Relaxed point defects in Ag2Cu2As4TlNa7 (P1)

Each is one defect in a periodic cell, named by the atoms that it adds and removes. Nearby atoms may have rearranged, and its site needn't be the most stable one. Unless it was free, the lattice is the bulk crystal's, which may come from another functional.

One Ag vacancy (Ag7As16Cu8Na28Tl4, net moment 1 μB), relaxed in r2SCAN+rVV10:
63
Lattice="7.0085 5.4791 -6.7159 -7.5402 5.7008 -7.0924 -21.9812 19.828 -7.439" pbc="T T T"
As -20.808 27.161 -18.647
As -12.997 22.127 -16.434
Na -19.818 25.33 -16.348
Na -8.871 18.272 -16.167
Cu -14.955 23.165 -15.716
As -24.289 24.348 -15.417
As -17.008 24.143 -15.296
Na -13.943 20.3 -14.378
Na -3.075 13.148 -14.25
Ag -11.477 18.311 -14.142
Na -19.601 23.341 -13.932
Na -8.881 16.346 -13.831
As -16.632 19.532 -13.349
As -9.439 19.384 -13.151
Na -23.235 22.593 -13.048
Na -16.013 22.504 -12.846
Na -4.997 15.436 -12.725
Cu -18.572 20.52 -12.554
Cu -11.37 20.391 -12.372
Cu -7.73 13.477 -12.285
Tl -13.931 18.341 -11.975
As -20.487 21.566 -11.755
Tl -3.061 11.27 -11.736
As -9.648 14.472 -11.478
Tl -7.54 16.514 -11.173
Na -17.485 17.639 -11.154
Na -10.51 17.55 -11.027
Ag -25.68 22.618 -10.96
Na -6.563 10.479 -10.923
Na -23.011 20.398 -10.768
Na 0.686 10.386 -10.673
Ag -14.871 15.56 -10.669
Ag -3.968 8.421 -10.413
Na -15.892 20.552 -10.43
Na -12.339 13.576 -10.324
Na -5.062 13.5 -10.191
Na -19.583 19.649 -9.639
As -12.817 16.469 -9.487
As -1.884 9.448 -9.369
Na -8.569 12.665 -9.247
Cu -11.136 10.62 -8.973
Cu -14.762 17.617 -8.922
Cu -3.877 10.527 -8.771
Na -17.34 15.674 -8.68
Na -6.526 8.492 -8.506
Na -10.092 15.524 -8.543
As -13.126 11.59 -8.281
Na 0.744 8.45 -8.246
As -5.899 11.484 -8.154
Na -2.879 7.578 -7.286
Ag -11.106 12.705 -7.246
Na -13.637 14.414 -7.187
Na -19.316 17.875 -6.996
Ag -0.313 5.627 -6.891
Na -8.478 10.718 -6.818
Ag 6.92 5.504 -6.735
As -5.579 6.82 -6.154
As 1.74 6.775 -5.969
Na -4.935 9.767 -5.767
Cu -7.52 7.831 -5.386
Tl -2.76 5.744 -4.762
As -9.428 8.921 -4.628
As -1.614 3.848 -2.524
